Relaxed structures: amorphous SiO2/HfO2 with an oxide layer of 50% Tc and 50% Y

Each slab has the added oxide between SiO2 below and HfO2 above. Learned potentials melted, quenched and relaxed it. DFT then relaxed only its middle, for up to 12 steps.

A slab (Hf24O116Si24Tc4Y4), relaxed in r2SCAN:
172
Lattice="10.5 0 0 0 10.5 0 0 0 31" pbc="T T F"
O 3.506 0.895 5.315
O 6.03 0.002 5.442
O 8.492 1.073 5.543
O 0.724 1.404 5.465
O 3.828 8.836 5.754
Si 4.524 10.298 5.978
Si 2.151 1.126 6.198
Si 9.848 1.529 6.322
O 1.508 7.546 6.315
Si 7.138 0.727 6.388
O 4.62 3.964 6.427
O 7.426 4.479 6.371
O 1.972 4.996 6.524
O 9.909 5.659 6.605
O 9.697 3.078 6.729
Si 2.565 8.672 6.798
O 1.912 10.171 6.92
O 6.497 2.115 6.958
Si 6.124 3.7 7.03
Si 0.924 6.165 6.989
O 2.488 2.455 7.094
Si 3.104 3.962 7.094
Si 8.919 4.444 7.077
O 4.598 0.019 7.616
O 9.974 0.565 7.635
O 7.571 10.186 7.571
O 3.237 8.404 8.273
Si 8.942 10.105 8.454
O 6.092 4.233 8.573
O 3.309 4.565 8.559
O 0.801 6.593 8.559
O 8.658 4.427 8.696
O 9.435 8.549 8.688
Si 4.135 9.627 8.901
Si 9.981 7.212 9.457
Si 7.451 5.106 9.594
O 3.281 0.211 9.794
O 8.611 6.413 9.826
O 8.578 0.07 9.933
O 5.292 9.058 9.873
Si 3.43 4.463 10.146
O 6.267 6.082 10.318
O 6.557 1.582 10.678
O 4.69 3.549 10.729
O 2.061 3.877 10.771
O 3.704 5.936 10.83
O 7.459 4.008 10.932
O 0.165 7.667 10.872
Si 7.665 0.505 11.144
Si 6.15 3.057 11.186
O 1.241 0.208 11.358
Si 2.885 0.394 11.357
Si 5.159 6.219 11.434
Si 5.322 9.199 11.486
O 6.756 9.871 11.889
O 8.894 1.08 12.097
O 5.42 7.703 12.138
O 3.945 9.82 12.06
O 3.122 1.735 12.208
Si 10.48 0.428 12.383
Si 10.345 7.793 12.455
Hf 1.855 3.226 12.587
O 10.187 9.416 12.84
O 6.187 2.91 12.852
O 5.426 5.41 12.857
O 8.954 7.139 12.874
O 0.386 1.795 13.208
O 0.168 4.494 13.21
Y 8.918 3.224 13.331
O 1.041 7.036 13.281
O 2.572 4.721 13.622
Y 7.108 7.03 13.723
Si 5.993 4.21 13.837
Si 1.204 5.582 14.022
O 7.492 4.766 14.116
O 7.496 9.162 14.545
O 8.172 1.433 14.746
O 3.303 8.108 15.099
O 5.196 3.85 15.171
O 0.967 9.461 15.157
O 9.655 3.599 15.505
O 5.8 6.995 15.49
Tc 7.64 0.014 15.603
O 1.069 5.69 15.607
Tc 2.303 9.038 16.074
O 6.091 0.368 16.311
O 0.344 1.234 16.266
O 3.103 0.018 16.554
Tc 10.214 2.678 16.823
Si 5.051 4.287 16.772
O 8.751 10.19 16.826
O 3.949 5.426 16.981
O 6.426 5.149 17.157
O 7.522 7.816 17.249
Tc 6.059 7.02 17.252
O 1.709 8.127 17.474
Y 1.929 5.801 17.619
O 4.766 8.216 17.582
O 4.822 2.964 17.677
O 1.024 3.473 17.711
O 8.887 2.361 17.893
Y 4.666 0.627 18.071
O 0.343 6.42 19.171
O 6.059 6.808 19.191
O 5.904 9.817 19.37
O 3.099 1.796 19.452
O 6.35 1.81 19.5
O 3.016 7.02 19.51
O 10.277 9.478 19.473
O 3.054 9.611 19.515
O 2.944 4.386 19.553
O 6.446 4.309 19.699
O 9.97 3.875 19.757
Hf 1.263 8.209 19.813
Hf 1.37 3.088 19.927
Hf 4.733 3.111 19.945
Hf 8.064 3.081 19.873
Hf 4.673 8.225 19.875
O 8.444 1.422 20.842
O 1.031 1.427 20.93
O 8.355 6.658 20.928
Hf 6.483 0.312 21.037
Hf 10.052 5.659 20.97
Hf 2.957 0.386 21.099
Hf 6.603 5.779 21.086
Hf 9.891 10.491 21.095
Hf 3.011 5.738 21.163
O 4.71 1.534 21.328
O 4.791 6.83 21.384
O 1.218 6.854 21.434
O 1.33 4.249 21.549
O 8.152 4.189 21.573
O 4.618 4.289 21.57
O 1.307 9.471 21.566
O 4.702 9.496 21.57
O 8.124 9.557 21.585
O 2.969 0.164 23.225
O 6.472 0.165 23.227
O 9.974 0.166 23.221
O 2.96 5.416 23.218
O 6.465 5.415 23.214
O 9.975 5.415 23.218
O 2.972 2.888 23.418
O 6.476 2.89 23.415
O 9.974 2.889 23.42
O 2.967 8.14 23.419
O 6.469 8.139 23.41
O 9.968 8.14 23.413
Hf 1.222 4.006 23.706
Hf 4.722 4.005 23.7
Hf 8.225 4.004 23.702
Hf 1.218 9.257 23.706
Hf 4.719 9.257 23.709
Hf 8.22 9.257 23.705
Hf 2.973 1.419 24.809
Hf 6.475 1.422 24.809
Hf 9.974 1.418 24.809
Hf 2.965 6.667 24.803
Hf 6.467 6.669 24.798
Hf 9.968 6.671 24.803
O 1.221 0.126 25.181
O 4.722 0.127 25.182
O 8.227 0.126 25.179
O 1.225 2.568 25.236
O 4.726 2.569 25.229
O 8.223 2.569 25.236
O 1.219 5.377 25.18
O 4.715 5.376 25.168
O 8.219 5.378 25.169
O 1.214 7.819 25.233
O 4.72 7.816 25.231
O 8.215 7.819 25.23

A slab (Hf24O116Si24Tc4Y4), relaxed in r2SCAN:
172
Lattice="10.5 0 0 0 10.5 0 0 0 31" pbc="T T F"
O 4.682 3.587 5.366
O 5.248 6.187 5.443
O 3.889 1.062 5.45
O 7.399 4.626 5.478
O 4.439 8.883 5.54
O 2.062 2.992 5.803
O 0.279 1.008 5.883
Si 5.783 4.693 5.861
Si 3.622 2.554 6.089
O 9.86 3.636 6.054
O 8.658 9.953 6.139
O 9.553 6.292 6.212
Si 5.192 7.603 6.238
Si 4.602 10.347 6.247
O 6.201 0.14 6.415
Si 0.587 2.57 6.375
Si 8.778 4.847 6.378
O 6.732 8.081 6.515
O 0.325 8.695 6.649
Si 10.162 10.208 6.68
Si 7.301 9.563 6.918
Si 10.303 7.266 7.303
O 5.727 4.439 7.454
O 4.367 7.405 7.608
O 3.867 2.398 7.709
O 4.069 10.345 7.793
O 8.222 4.952 7.925
O 1.017 6.368 7.919
O 0.714 2.523 7.99
O 10.142 0.188 8.234
O 9.318 7.638 8.548
O 7.586 9.566 8.52
Si 6.739 4.906 8.611
Si 4.22 1.172 8.735
Si 10.347 1.604 9.001
Si 4.479 6.776 9.082
O 8.866 2.231 9.254
O 3.234 5.725 9.264
O 5.982 6.184 9.251
Si 1.668 6.165 9.419
O 5.664 1.22 9.466
Si 8.525 8.656 9.521
O 6.76 3.793 9.748
O 3.111 1.135 9.898
O 4.308 8.006 10.103
O 0.818 5.042 10.26
O 1.721 7.542 10.308
O 0.551 1.536 10.416
Si 7.992 3.002 10.38
O 7.644 7.812 10.595
O 9.561 9.457 10.557
Si 6.057 0.97 11.037
O 8.901 4.162 11.059
Si 3.042 8.122 11.107
O 6.457 9.949 11.275
O 7.32 1.929 11.394
Si 3.253 0.723 11.463
Si 10.388 4.575 11.504
O 2.898 9.652 11.552
O 4.724 1.199 11.925
Si 7.028 8.585 11.896
Si 0.653 1.72 12.011
Si 9.703 9.573 12.18
O 2.18 1.455 12.404
O 0.394 3.292 12.362
O 3.362 7.207 12.378
O 10.28 5.896 12.505
O 10.141 0.579 12.605
O 5.983 7.691 12.68
O 0.39 8.554 12.826
O 8.313 9.048 12.841
Si 4.618 7.195 13.466
Tc 0.424 6.983 13.858
O 4.777 5.741 14.14
O 1.676 5.975 14.337
O 6.481 1.252 14.477
O 4.231 8.17 14.705
O 3.696 1.988 14.758
O 9.591 6.917 14.9
O 1.41 8.114 15.268
O 1.146 0.45 15.438
O 9.017 1.278 15.567
Tc 7.389 0.856 15.867
O 2.383 4.145 16.046
Y 4.023 6.511 16.133
O 7.2 9.618 16.129
Tc 3.571 2.874 16.184
Tc 1.11 9.519 16.334
O 5.05 3.72 16.505
O 9.137 4.247 16.683
Y 8.129 7.752 17.032
O 10.015 9.356 16.986
O 6.704 1.732 17.253
O 3.014 1.802 17.432
O 6.385 6.463 17.446
Y 0.584 4.869 17.461
O 2.341 9.616 17.49
Y 7.322 4.283 17.567
O 2.34 6.346 17.692
O 9.772 6.643 17.722
O 0.742 2.959 19.105
O 7.93 8.082 19.194
O 4.515 2.797 19.342
O 7.917 2.894 19.278
O 4.38 8.012 19.29
O 4.454 0.317 19.416
O 7.97 0.373 19.41
O 4.429 5.509 19.424
O 7.841 5.487 19.418
O 0.9 0.442 19.461
O 0.882 8.033 19.489
Hf 2.728 1.548 19.617
O 0.801 5.521 19.553
Hf 6.062 6.811 19.594
Hf 6.165 1.573 19.718
Hf 2.638 6.828 19.658
Hf 9.668 1.614 19.76
Hf 9.678 6.894 19.783
Hf 4.418 4.165 20.914
Hf 4.405 9.394 20.883
Hf 0.932 9.466 20.927
Hf 7.894 9.459 20.9
O 2.615 3.01 21.005
Hf 0.896 4.13 20.968
Hf 7.89 4.201 20.977
O 6.185 8.296 21.044
O 6.197 3.004 21.17
O 9.65 3.013 21.195
O 2.689 8.325 21.162
O 9.591 8.37 21.192
O 2.691 0.342 21.317
O 6.181 0.325 21.343
O 2.651 5.535 21.347
O 6.145 5.562 21.341
O 9.658 0.365 21.367
O 9.6 5.561 21.394
O 0.9 4.43 23.045
O 4.398 4.43 23.045
O 7.894 4.431 23.048
O 0.909 9.68 23.041
O 4.41 9.68 23.046
O 7.905 9.682 23.042
O 0.902 1.709 23.235
O 4.403 1.708 23.242
O 7.902 1.712 23.239
O 0.903 6.958 23.239
O 4.405 6.959 23.241
O 7.904 6.959 23.24
Hf 2.652 0.595 23.525
Hf 6.153 0.595 23.528
Hf 9.652 0.597 23.521
Hf 2.653 5.846 23.526
Hf 6.152 5.844 23.529
Hf 9.652 5.846 23.528
Hf 0.899 3.181 24.628
Hf 4.399 3.183 24.63
Hf 7.899 3.182 24.632
Hf 0.906 8.433 24.627
Hf 4.407 8.432 24.632
Hf 7.906 8.432 24.629
O 2.648 4.48 25.003
O 6.143 4.477 25.006
O 9.645 4.477 25.002
O 2.657 9.731 25.003
O 6.158 9.729 25.004
O 9.655 9.728 24.994
O 2.647 2.037 25.051
O 6.151 2.035 25.056
O 9.652 2.034 25.052
O 2.655 7.289 25.051
O 6.157 7.285 25.056
O 9.656 7.286 25.055

A slab (Hf24O116Si24Tc4Y4), relaxed in r2SCAN:
172
Lattice="10.5 0 0 0 10.5 0 0 0 31" pbc="T T F"
O 6.951 3.549 5.334
O 6.337 0.711 5.404
O 4.456 2.57 5.705
O 8.089 6.135 5.66
O 9.718 8.455 5.717
Si 6.037 2.273 5.846
O 7.079 8.586 5.886
O 1.895 8.942 5.869
O 0.237 0.528 6.011
O 2.039 2.406 6.342
Si 7.242 4.876 6.307
Si 8.378 7.651 6.252
Si 0.393 9.435 6.31
Si 6.135 9.835 6.326
O 3.613 6.975 6.396
O 4.548 9.423 6.376
O 5.799 5.492 6.7
Si 3.227 8.515 6.724
O 9.952 2.892 6.832
Si 0.662 1.818 6.917
Si 3.451 2.865 6.961
O 3.433 4.455 7.243
Si 4.321 5.8 7.266
O 6.229 2.314 7.444
O 8.01 4.345 7.651
O 8.595 7.397 7.839
O 6.647 10.227 7.823
O 0.296 9.447 7.923
Si 8.977 3.139 8.115
O 2.76 8.645 8.298
Si 6.831 1.205 8.444
O 3.767 2.085 8.378
O 0.946 1.65 8.528
O 8.358 1.677 8.546
O 4.397 6.359 8.763
Si 1.286 8.733 8.985
O 0.512 7.299 9.162
Si 9.376 7.322 9.222
O 9.867 3.527 9.41
O 5.96 1.457 9.782
Si 4.566 2.319 9.791
Si 0.513 2.462 9.853
O 4.915 3.919 9.963
O 8.928 6 10.029
O 8.963 8.606 10.129
Si 4.549 5.518 10.194
O 1.284 9.558 10.388
O 1.748 3.286 10.464
O 10.403 1.353 10.862
O 3.731 1.616 10.997
O 3.175 5.46 11.035
O 5.637 6.368 11.058
O 0.659 5.416 11.402
Si 1.962 4.505 11.539
Si 9.607 5.688 11.473
Si 0.518 10.497 11.485
Si 8.873 8.471 11.749
O 8.8 4.452 12.123
O 7.293 8.313 12.077
Si 3.313 0.8 12.326
O 9.519 7.092 12.308
O 9.81 9.715 12.271
Si 6.258 7.079 12.389
O 4.007 9.853 12.426
O 1.682 0.567 12.502
O 2.103 3.943 13.021
Si 7.704 4.485 13.315
O 6.947 5.909 13.259
O 6.74 3.229 13.388
O 5.167 7.755 13.354
O 3.709 1.651 13.647
Si 4.811 9.3 13.747
O 6.012 10.314 14.094
Y 5.729 1.829 14.623
Y 1.992 2.654 14.667
O 8.635 4.53 14.686
O 3.893 9.141 15.082
O 10.303 2.877 15.823
O 5.04 5.162 15.835
O 9.754 7.633 15.917
O 4.021 2.745 15.957
O 2.286 4.632 16.044
O 7.224 2.932 16.077
Tc 8.745 3.714 16.342
O 1.942 1.205 16.446
O 1.879 7.372 16.738
Tc 3.835 4.439 16.758
Y 4.108 8.083 16.799
O 5.566 0.984 17.132
O 8.643 5.17 17.218
Tc 0.284 7.842 17.21
O 6.24 8.958 17.27
O 8.295 0.135 17.392
O 0.322 9.503 17.634
Hf 3.424 1.208 17.724
Y 0.098 1.258 17.651
O 8.991 2.748 17.924
O 3.758 5.868 17.937
Tc 6.722 10.47 18.026
O 3.536 9.704 18.072
O 3.977 3.281 18.26
O 10.198 6.926 18.56
O 1.924 1.529 19.201
O 7.107 1.332 19.411
O 7.707 7.749 19.628
O 6.028 9.742 19.594
O 9.889 1.077 19.68
O 7.346 4.421 19.725
O 4.257 1.031 19.841
O 9.876 4.383 19.78
O 2.055 4.507 19.813
O 2.092 8.003 19.763
Hf 8.606 6.05 19.896
Hf 8.734 2.695 20.023
Hf 3.178 6.231 19.992
Hf 3.67 9.488 20.185
Hf 3.484 2.945 20.298
O 4.66 7.622 20.254
O 4.516 4.838 20.535
Hf 6.076 0.858 21.238
Hf 0.726 0.961 21.198
Hf 6.497 8.228 21.16
Hf 0.706 4.483 21.299
O 10.109 6.408 21.279
Hf 6.231 4.324 21.369
Hf 0.789 8.087 21.367
O 10.267 9.692 21.396
O 5.026 2.648 21.567
O 10.17 2.698 21.583
O 2.266 9.863 21.628
O 7.505 2.671 21.723
O 7.294 6.209 21.682
O 4.94 9.727 21.722
O 2.168 2.729 21.761
O 2.199 6.252 21.777
O 7.492 9.857 21.792
O 1.072 1.008 23.406
O 6.32 1.009 23.413
O 1.072 4.509 23.407
O 6.321 4.508 23.413
O 1.072 8.008 23.408
O 6.322 8.007 23.413
O 3.599 1.003 23.608
O 8.847 1.004 23.608
O 3.599 4.504 23.606
O 8.848 4.504 23.608
O 3.6 8.004 23.605
O 8.85 8.003 23.608
Hf 2.487 2.753 23.891
Hf 7.735 2.754 23.897
Hf 2.486 6.253 23.89
Hf 7.736 6.253 23.897
Hf 2.487 9.753 23.892
Hf 7.736 9.752 23.897
Hf 5.072 1.002 24.997
Hf 10.324 1.003 24.992
Hf 5.071 4.503 24.997
Hf 10.323 4.503 24.993
Hf 5.071 8.002 24.996
Hf 10.324 8.002 24.994
O 1.119 2.755 25.363
O 3.926 2.754 25.419
O 6.368 2.755 25.371
O 9.179 2.754 25.419
O 1.12 6.256 25.365
O 3.926 6.253 25.418
O 6.367 6.256 25.371
O 9.178 6.252 25.421
O 1.119 9.757 25.364
O 3.927 9.753 25.419
O 6.367 9.755 25.369
O 9.179 9.753 25.42

A slab (Hf24O116Si24Tc4Y4), relaxed in r2SCAN:
172
Lattice="10.5 0 0 0 10.5 0 0 0 31" pbc="T T F"
O 7.549 8.555 5.298
O 10.416 8.448 5.435
O 9.002 6.321 5.48
O 5.518 10.246 5.643
O 6.22 2.295 5.83
Si 8.935 7.883 5.84
O 3.552 1.296 5.94
O 8.865 1.651 6.023
O 2.024 6.709 6.092
O 2.268 9.375 6.052
O 0.997 1.225 6.168
O 0.493 4.634 6.238
Si 5.123 1.172 6.32
O 8.237 4.099 6.29
Si 1.264 8.144 6.339
Si 6.49 9.203 6.377
Si 7.66 2.62 6.542
Si 9.44 5.14 6.508
Si 2.34 0.419 6.574
Si 10.136 1.412 6.993
Si 1.809 5.321 6.959
O 5.609 8.139 7.233
O 3.163 4.462 7.261
O 8.773 8.165 7.448
O 7.305 10.165 7.426
O 9.89 0.076 7.872
O 0.75 8.021 7.888
O 5.156 1.197 7.958
O 10.246 2.674 8.022
O 9.471 5.821 7.986
O 7.465 2.416 8.146
Si 8.641 9.618 8.15
O 2.434 0.303 8.184
O 1.423 5.681 8.512
O 5.323 3.706 8.658
Si 4.047 4.688 8.653
O 4.529 6.225 8.664
Si 0.167 6.698 8.684
Si 5.025 7.752 8.709
Si 6.013 2.256 8.855
O 3.753 8.69 9.125
Si 3.028 10.046 9.518
Si 9.917 2.789 9.662
O 8.546 9.553 9.76
O 6.133 7.972 9.876
O 9.068 4.097 9.998
O 3.219 4.357 9.976
O 10.114 6.67 10.188
O 0.85 3.097 10.343
O 9.109 1.524 10.363
O 5.964 2.143 10.428
O 1.774 9.504 10.419
O 4.111 0.295 10.478
O 7.535 5.926 10.61
Si 9.073 5.492 10.805
Si 8.351 0.184 10.928
Si 2.139 3.776 11.021
Si 6.682 7.156 11.177
O 6.76 0.053 11.304
Si 5.385 0.906 11.289
O 2.819 2.503 11.728
Si 1.622 8.882 11.893
O 5.373 6.586 11.974
O 1.978 5.018 12.082
O 7.756 7.978 12.111
O 0.082 8.34 12.134
O 9.548 5.42 12.331
O 2.449 7.57 12.397
O 9.013 10.258 12.358
O 4.921 1.406 12.749
Si 9.05 8.692 12.811
O 1.968 10.227 12.789
Hf 3.809 5.874 12.913
Si 3.685 2.438 13.09
O 4.23 3.971 13.323
Y 0.493 6.468 13.355
O 2.722 1.777 14.211
O 6.242 9.161 14.22
O 9.35 8.123 14.285
O 4.53 6.95 14.592
Tc 2.069 10.379 14.628
O 2.318 5.379 14.661
O 1.647 8.712 14.76
O 7.015 3.496 14.931
Tc 5.793 7.973 15.316
O 3.631 10.257 15.35
O 0.703 0.522 15.473
O 0.674 3.334 15.847
O 0.044 6.005 15.798
O 7.189 7.071 15.761
Tc 1.369 4.878 16.04
O 4.898 4.557 16.156
Tc 6.305 3.687 16.426
O 5.257 8.746 16.727
Y 9.265 7.691 16.83
O 5.715 2.059 16.958
Y 10.318 1.586 17.284
O 8.258 2.168 17.338
O 7.362 4.81 17.326
Y 3.969 0.611 17.431
O 2.131 5.076 17.497
O 2.221 1.919 17.588
O 8.3 9.38 17.555
O 2.797 9.45 17.862
O 0.324 7.576 18.626
O 8.381 6.933 18.719
Hf 7.093 1.914 18.848
O 5.831 0.04 18.888
O 0.123 3.283 18.875
O 5.698 3.683 18.937
O 0.552 0.376 19.044
O 5.98 7.217 19.161
Hf 7.304 8.908 19.173
Hf 2.014 8.494 19.291
Hf 7.089 5.37 19.372
Hf 1.817 2.289 19.467
O 3.077 6.853 19.547
O 8.225 0.577 19.82
O 3.655 1.442 19.83
O 8.014 3.42 19.854
O 2.781 3.86 20.193
Hf 9.845 7.085 20.395
Hf 9.933 0.002 20.629
Hf 4.619 3.5 20.596
Hf 9.804 3.85 20.648
Hf 4.611 7.292 20.61
O 8.719 8.768 20.596
Hf 4.845 0.079 20.69
O 3.489 9.109 20.659
O 8.506 5.572 20.796
O 5.601 5.36 20.998
O 0.706 8.826 21.03
O 0.424 1.949 21.13
O 5.865 1.881 21.119
O 0.507 5.448 21.055
O 6.022 8.924 21.102
O 9.926 0.149 22.75
O 9.923 7.15 22.75
O 4.676 0.151 22.758
O 4.671 3.654 22.76
O 9.923 3.657 22.75
O 4.672 7.151 22.76
O 1.953 0.146 22.949
O 7.2 0.149 22.951
O 1.95 3.646 22.952
O 7.197 3.65 22.955
O 1.951 7.146 22.954
O 7.199 7.149 22.956
Hf 0.841 1.895 23.234
Hf 6.088 1.898 23.244
Hf 0.837 5.396 23.237
Hf 6.085 5.4 23.245
Hf 0.84 8.895 23.235
Hf 6.089 8.899 23.243
Hf 3.423 0.145 24.341
Hf 8.677 0.147 24.336
Hf 3.421 3.645 24.344
Hf 8.675 3.649 24.338
Hf 3.422 7.145 24.344
Hf 8.676 7.147 24.339
O 4.718 1.899 24.715
O 9.97 1.901 24.704
O 4.716 5.4 24.718
O 9.969 5.401 24.711
O 4.718 8.898 24.715
O 9.971 8.897 24.706
O 2.276 1.894 24.765
O 7.531 1.898 24.765
O 2.275 5.394 24.767
O 7.529 5.399 24.768
O 2.276 8.897 24.766
O 7.53 8.9 24.766

A slab (Hf24O116Si24Tc4Y4), relaxed in r2SCAN:
172
Lattice="10.5 0 0 0 10.5 0 0 0 31" pbc="T T F"
O 5.884 4.93 5.331
O 6.747 2.186 5.418
O 7.482 9.965 5.484
O 4.007 6.961 5.616
O 6.456 7.503 5.629
O 4.28 2.982 5.78
O 2.08 8.963 5.824
O 2.395 1.121 5.899
Si 5.82 3.424 5.987
O 1.711 3.65 5.984
O 1.597 6.34 5.953
Si 5.43 6.338 6.059
Si 7.099 0.85 6.284
Si 2.645 7.499 6.305
O 8.898 7.745 6.342
Si 7.484 8.54 6.295
Si 2.865 2.581 6.42
O 9.919 5.189 6.403
Si 1.023 4.974 6.595
Si 1.762 10.338 6.654
O 0.201 0.15 6.984
O 5.765 0.5 7.184
Si 9.241 6.435 7.232
O 8.332 1.097 7.304
O 6.34 3.605 7.528
O 5.428 6.012 7.674
O 7.07 8.876 7.843
O 7.943 5.783 7.924
O 2.886 7.628 7.91
O 3.097 2.569 8.02
Si 9.657 0.679 8.114
O 2.472 10.2 8.098
O 1.308 4.886 8.197
Si 6.574 5.019 8.311
O 10.321 6.966 8.354
Si 6.027 9.979 8.434
Si 3.154 8.936 8.832
O 10.076 2.051 8.908
O 4.735 9.194 8.962
Si 0.476 5.713 9.31
O 9.174 10.336 9.436
Si 3.21 2.666 9.629
O 6.387 0.434 9.725
O 6.64 4.736 9.869
O 4.188 3.922 9.969
O 10.055 4.497 9.964
Si 0.101 2.965 10.101
O 1.71 2.876 10.217
O 3.922 1.347 10.334
O 2.497 8.778 10.289
O 0.799 0.056 10.592
O 1.39 6.148 10.553
Si 9.692 0.42 10.89
Si 5.459 1.081 10.915
Si 5.535 4.112 10.874
O 9.889 2.084 11.307
O 5.989 2.591 11.322
Tc 1.759 9.62 11.836
O 5.466 5.302 11.991
Si 2.031 5.713 11.982
O 5.498 10.485 12.132
O 2.843 4.296 12.18
O 3.233 6.782 12.165
O 9.102 10.423 12.251
O 0.725 8.462 12.409
O 3.317 9.242 12.593
Si 4.627 6.388 12.902
O 1.559 0.51 12.963
O 0.911 5.623 13.149
O 5.343 7.846 13.201
Si 4.834 9.438 13.213
Y 9.811 1.459 13.734
Si 3.467 3.987 13.68
O 4.286 2.646 13.82
O 9.975 3.569 14.136
O 4.17 5.415 14.158
Si 0.695 4.545 14.386
O 2.077 3.603 14.49
O 4.474 10.114 14.607
Y 2.964 1.263 14.832
O 7.901 0.88 14.924
O 0.69 1.073 15.376
O 0.818 5.383 15.772
O 2.317 7.496 15.996
Tc 7.602 1.094 16.623
O 9.601 7.908 16.728
O 6.245 2.062 16.889
O 3.016 4.443 16.937
O 2.776 1.457 17.036
Tc 2.18 6.019 16.959
O 9.064 1.843 17.218
Hf 0.659 1.335 17.326
O 7.397 10.109 17.406
O 7.097 6.997 17.569
O 9.264 5.356 17.671
Y 2.896 8.89 17.763
O 3.692 6.742 17.911
Tc 8.81 6.954 17.866
O 0.93 10.043 18.12
O 1.042 3.04 18.241
O 1.138 6.317 18.233
O 4.761 9.547 18.318
Hf 3.184 2.937 18.47
O 4.858 4.092 18.817
Y 5.546 6.273 19.073
O 9.094 7.577 19.512
O 4.572 1.563 19.642
O 7.179 1.321 19.812
O 10.079 1.362 19.828
Hf 5.757 10.192 19.81
O 2.42 4.277 19.877
O 2.228 8.59 19.86
O 2.126 1.367 19.964
O 7.098 4.743 19.956
O 6.551 8.309 20.027
Hf 5.98 3.024 20.169
Hf 0.824 10.189 20.171
Hf 0.554 3.232 20.299
O 10.025 4.904 20.339
O 4.333 6.521 20.936
O 9.58 9.774 21.131
Hf 8.571 1.188 21.329
Hf 8.084 8.339 21.276
O 4.369 9.98 21.266
Hf 3.383 1.338 21.516
O 4.43 3.174 21.547
Hf 8.453 4.67 21.464
Hf 3.202 8.169 21.514
Hf 3.22 4.866 21.568
O 9.544 2.89 21.725
O 7.149 10.102 21.844
O 1.871 3.042 21.947
O 7.117 2.97 21.878
O 1.92 10.099 21.911
O 2.024 6.532 21.956
O 7.701 6.518 21.962
O 0.146 1.29 23.509
O 5.397 1.287 23.512
O 0.142 4.777 23.52
O 5.393 4.777 23.514
O 0.144 8.276 23.509
O 5.395 8.277 23.507
O 2.67 1.28 23.7
O 7.92 1.284 23.708
O 2.667 4.776 23.714
O 7.918 4.781 23.717
O 2.666 8.274 23.698
O 7.917 8.282 23.705
Hf 1.55 3.027 24
Hf 6.802 3.031 24.002
Hf 1.55 6.525 23.999
Hf 6.802 6.53 23.996
Hf 1.554 10.028 23.987
Hf 6.805 10.032 23.995
Hf 4.136 1.277 25.091
Hf 9.39 1.281 25.094
Hf 4.138 4.775 25.096
Hf 9.386 4.78 25.103
Hf 4.135 8.275 25.086
Hf 9.386 8.28 25.092
O 0.178 3.027 25.473
O 2.987 3.023 25.526
O 5.426 3.029 25.471
O 8.238 3.03 25.53
O 0.177 6.532 25.47
O 2.988 6.53 25.522
O 5.426 6.529 25.463
O 8.236 6.535 25.524
O 0.178 10.032 25.454
O 2.987 10.025 25.512
O 5.426 10.028 25.458
O 8.239 10.031 25.523
